Relaxed structures: P4/mmm FeNi(001) on Pnma SrSnO3(010)

5 cells of FeNi(001) on 1 of SrSnO3(010), with [2-10] along [001]; the film is strained by +2.4% and +2.4% in the plane and −2.6% along its normal. The learned potential PET-MAD placed the film on the substrate, for up to three pairs of terminations. DFT then relaxed up to 6 Å on each side of the interface, with the rest of the substrate held and the rest of the film rigid, and the same atoms of each slab alone.

The interface (20 Fe, 20 Ni, 30 O, 10 Sn and 10 Sr atoms), relaxed in r2SCAN+rVV10:
90
Lattice="5.7181 0 0 0 5.7189 0 0 0 46.08" pbc="T T F"
O 0.296 0.087 6.681
O 2.564 2.946 6.682
Sr 0.093 2.667 6.856
Sr 2.773 5.524 6.856
O 4.036 1.17 8.481
O 4.541 4.031 8.477
Sn 2.87 2.846 8.695
Sn 5.71 5.705 8.693
O 1.186 1.665 8.973
O 1.673 4.523 8.972
O 3.232 2.777 10.723
O 5.347 5.635 10.723
Sr 2.837 0.162 10.751
Sr 0.024 3.024 10.751
O 1.242 1.615 12.463
O 1.617 4.475 12.463
Sn 0 0 12.745
Sn 2.859 2.859 12.745
O 4.101 1.244 13.027
O 4.476 4.103 13.027
O 0.38 0.071 14.765
Sr 5.689 2.712 14.765
O 2.479 2.93 14.765
Sr 2.888 5.571 14.765
O 4.101 1.244 16.503
O 4.476 4.103 16.503
Sn 0 0 16.785
Sn 2.859 2.859 16.785
O 1.242 1.615 17.068
O 1.617 4.475 17.068
Sr 2.83 0.148 18.806
O 3.24 2.789 18.806
Sr 0.029 3.007 18.806
O 5.338 5.648 18.806
O 1.269 1.592 20.517
O 1.588 4.448 20.509
Sn 0.015 0.005 20.827
Sn 2.844 2.863 20.826
O 4.146 1.291 21.087
O 4.43 4.152 21.082
Sr 5.66 2.758 22.738
Sr 2.921 5.588 22.741
O 0.475 0.041 22.856
O 2.387 2.929 22.856
O 4.236 1.353 24.291
O 4.345 4.212 24.329
Sn 2.991 2.808 24.906
Sn 5.585 5.701 24.907
O 0.166 3.471 26.726
O 2.734 5.045 26.682
Fe 2.044 3.127 27.528
Fe 0.86 5.368 27.527
Fe 3.17 0.901 27.648
Fe 4.295 4.247 27.646
Fe 5.443 1.87 27.654
Ni 4.885 0.226 29.332
Ni 1.448 1.386 29.307
Ni 3.73 2.543 29.334
Ni 0.317 3.694 29.433
Ni 2.579 4.797 29.432
Fe 3.168 0.823 31.076
Fe 5.446 1.947 31.076
Fe 2.025 3.075 31.094
Fe 4.307 4.245 31.1
Fe 0.87 5.416 31.094
Ni 4.879 0.242 32.803
Ni 1.448 1.386 32.803
Ni 3.735 2.53 32.803
Ni 0.304 3.673 32.803
Ni 2.592 4.817 32.803
Fe 3.163 0.814 34.524
Fe 5.451 1.958 34.524
Fe 2.02 3.102 34.524
Fe 4.307 4.245 34.524
Fe 0.876 5.389 34.524
Ni 4.879 0.242 36.246
Ni 1.448 1.386 36.246
Ni 3.735 2.53 36.246
Ni 0.304 3.673 36.246
Ni 2.592 4.817 36.246
Fe 3.163 0.814 37.967
Fe 5.451 1.958 37.967
Fe 2.02 3.102 37.967
Fe 4.307 4.245 37.967
Fe 0.876 5.389 37.967
Ni 4.879 0.242 39.689
Ni 1.448 1.386 39.689
Ni 3.735 2.53 39.689
Ni 0.304 3.673 39.689
Ni 2.592 4.817 39.689

The strained slab of P4/mmm FeNi(001) alone (20 Fe and 20 Ni atoms), relaxed in r2SCAN+rVV10:
40
Lattice="5.7181 0 0 0 5.7189 0 0 0 25.6" pbc="T T F"
Fe 3.171 0.824 6.783
Fe 5.458 1.967 6.783
Fe 2.027 3.111 6.783
Fe 4.314 4.255 6.783
Fe 0.884 5.399 6.783
Ni 4.886 0.252 8.486
Ni 1.455 1.395 8.486
Ni 3.743 2.539 8.486
Ni 0.312 3.683 8.486
Ni 2.599 4.827 8.486
Fe 3.171 0.824 10.219
Fe 5.458 1.967 10.219
Fe 2.027 3.111 10.219
Fe 4.315 4.255 10.219
Fe 0.884 5.399 10.22
Ni 4.886 0.252 11.939
Ni 1.455 1.395 11.939
Ni 3.743 2.539 11.939
Ni 0.312 3.683 11.939
Ni 2.599 4.827 11.939
Fe 3.171 0.824 13.661
Fe 5.458 1.967 13.661
Fe 2.027 3.111 13.661
Fe 4.315 4.255 13.661
Fe 0.884 5.399 13.661
Ni 4.886 0.252 15.382
Ni 1.455 1.395 15.382
Ni 3.743 2.539 15.382
Ni 0.312 3.683 15.382
Ni 2.599 4.827 15.382
Fe 3.171 0.824 17.104
Fe 5.458 1.967 17.104
Fe 2.027 3.111 17.104
Fe 4.315 4.255 17.104
Fe 0.884 5.399 17.104
Ni 4.886 0.252 18.825
Ni 1.455 1.395 18.825
Ni 3.743 2.539 18.825
Ni 0.312 3.683 18.825
Ni 2.599 4.827 18.825
